Relaxed structures: Im-3m Li(100) on P-3m1 PtTe2(0001)

8 cells of Li(100) on 7 of PtTe2(0001), with [010] along [1-100]; the film is strained by +1.8% and +0.8% in the plane and −1.9% along its normal. The learned potential PET-MAD placed the film on the substrate, for up to three pairs of terminations. DFT then relaxed up to 6 Å on each side of the interface, with the rest of the substrate held and the rest of the film rigid, and the same atoms of each slab alone.

The interface (Li56Pt21Te42), relaxed in r2SCAN+rVV10:
119
Lattice="0 7.0017 0 -14.1485 -3.5008 0 0 0 38.4" pbc="T T F"
Te -12.131 -2.338 6.821
Te -10.11 1.163 6.821
Te -6.068 1.163 6.821
Te -2.026 1.163 6.821
Te -8.089 4.663 6.821
Te -4.047 4.663 6.821
Te -0.004 4.663 6.821
Pt -12.131 -0.005 8.203
Pt -8.088 -0.005 8.203
Pt -4.046 -0.005 8.203
Pt -10.109 3.496 8.203
Pt -6.067 3.496 8.203
Pt -2.025 3.496 8.203
Pt -0.003 6.997 8.203
Te -10.11 -1.171 9.561
Te -6.068 -1.171 9.561
Te -12.132 2.33 9.561
Te -8.089 2.33 9.561
Te -4.047 2.33 9.561
Te -0.004 2.33 9.561
Te -2.026 5.831 9.561
Te -12.127 -2.334 12.211
Te -10.106 1.167 12.211
Te -6.064 1.167 12.211
Te -2.021 1.167 12.211
Te -8.085 4.668 12.211
Te -4.042 4.668 12.211
Te 0 4.668 12.211
Pt -12.127 0 13.574
Pt -8.085 0 13.574
Pt -4.042 0 13.574
Pt 0 0 13.574
Pt -10.106 3.501 13.574
Pt -6.064 3.501 13.574
Pt -2.021 3.501 13.574
Te -10.106 -1.167 14.936
Te -6.064 -1.167 14.936
Te -12.127 2.334 14.936
Te -8.085 2.334 14.936
Te -4.042 2.334 14.936
Te 0 2.334 14.936
Te -2.021 5.835 14.936
Te -1.986 1.154 17.448
Te -12.084 -2.302 17.471
Te -10.146 1.2 17.475
Te -6.096 1.151 17.454
Te -8.04 4.68 17.472
Te -4.043 4.689 17.47
Te -0.048 4.683 17.471
Pt -12.141 0.014 18.804
Pt -8.084 0.012 18.786
Pt -4.042 0.012 18.774
Pt -0.003 0.015 18.782
Pt -10.098 3.516 18.807
Pt -6.069 3.493 18.799
Pt -2.021 3.495 18.799
Te -4.046 2.338 20.207
Te -14.138 -1.148 20.347
Te -12.279 2.316 20.349
Te -9.965 -1.182 20.353
Te -8.103 2.353 20.359
Te -5.991 -1.259 20.462
Te -2.11 5.754 20.458
Li -11.864 0.049 21.542
Li -0.168 0.072 21.545
Li -10.391 3.556 21.544
Li -7.922 0.072 21.55
Li -4.054 0.133 21.553
Li -4.043 4.338 21.948
Li -7.713 4.345 22.05
Li -0.41 4.332 22.042
Li -5.9 2.083 22.756
Li -2.208 2.068 22.774
Li -9.776 -1.219 23.243
Li -12.488 2.275 23.244
Li -13.067 -1.577 23.28
Li -5.875 -1.112 23.316
Li -9.193 1.919 23.27
Li -2.221 5.902 23.318
Li -4.056 0.523 24.893
Li -7.572 3.906 24.938
Li -4.054 3.879 24.87
Li -0.537 3.909 24.938
Li -7.624 0.333 24.988
Li -0.478 0.334 24.999
Li -11.267 0.383 25.014
Li -10.985 3.884 25.008
Li -12.894 -1.355 26.657
Li -9.357 -1.355 26.657
Li -5.82 -1.355 26.657
Li -12.894 2.146 26.657
Li -9.357 2.146 26.657
Li -5.82 2.146 26.657
Li -2.283 2.146 26.657
Li -2.283 5.647 26.657
Li -11.126 0.4 28.311
Li -7.589 0.4 28.311
Li -4.052 0.4 28.311
Li -0.515 0.4 28.311
Li -11.126 3.901 28.311
Li -7.589 3.901 28.311
Li -4.052 3.901 28.311
Li -0.515 3.901 28.311
Li -12.893 -1.343 29.943
Li -9.356 -1.343 29.943
Li -5.819 -1.343 29.943
Li -12.893 2.158 29.943
Li -9.356 2.158 29.943
Li -5.819 2.158 29.943
Li -2.281 2.158 29.943
Li -2.281 5.658 29.943
Li -11.124 0.409 31.756
Li -7.587 0.409 31.756
Li -4.05 0.409 31.756
Li -0.513 0.409 31.756
Li -11.124 3.91 31.756
Li -7.587 3.91 31.756
Li -4.05 3.91 31.756
Li -0.513 3.91 31.756

The strained slab of Im-3m Li(100) alone (Li56), relaxed in r2SCAN+rVV10:
56
Lattice="0 7.0017 0 -14.1485 -3.5008 0 0 0 24" pbc="T T F"
Li -11.13 0.403 6.9
Li -7.593 0.403 6.9
Li -4.056 0.403 6.9
Li -0.519 0.403 6.9
Li -11.13 3.904 6.9
Li -7.593 3.904 6.9
Li -4.056 3.904 6.9
Li -0.519 3.904 6.9
Li -12.899 -1.35 8.713
Li -9.361 -1.35 8.713
Li -5.824 -1.35 8.713
Li -12.899 2.151 8.713
Li -9.361 2.151 8.713
Li -5.824 2.151 8.713
Li -2.287 2.151 8.713
Li -2.287 5.652 8.713
Li -11.131 0.394 10.346
Li -7.594 0.394 10.346
Li -4.057 0.394 10.346
Li -0.519 0.394 10.346
Li -11.131 3.895 10.346
Li -7.594 3.895 10.346
Li -4.057 3.895 10.346
Li -0.519 3.895 10.346
Li -12.9 -1.36 12.002
Li -9.363 -1.361 12.002
Li -5.825 -1.36 12.002
Li -12.9 2.14 12.002
Li -9.363 2.14 12.002
Li -5.825 2.14 12.002
Li -2.288 2.14 12.002
Li -2.288 5.641 12.002
Li -11.131 0.394 13.656
Li -7.594 0.394 13.656
Li -4.057 0.394 13.656
Li -0.52 0.394 13.656
Li -11.131 3.895 13.656
Li -7.594 3.895 13.656
Li -4.057 3.895 13.656
Li -0.52 3.895 13.656
Li -12.898 -1.349 15.288
Li -9.361 -1.349 15.288
Li -5.824 -1.349 15.288
Li -12.898 2.152 15.288
Li -9.361 2.152 15.288
Li -5.824 2.152 15.288
Li -2.287 2.152 15.288
Li -2.287 5.653 15.288
Li -11.13 0.404 17.1
Li -7.592 0.404 17.1
Li -4.055 0.404 17.1
Li -0.518 0.404 17.1
Li -11.13 3.905 17.1
Li -7.592 3.904 17.1
Li -4.055 3.905 17.1
Li -0.518 3.905 17.1
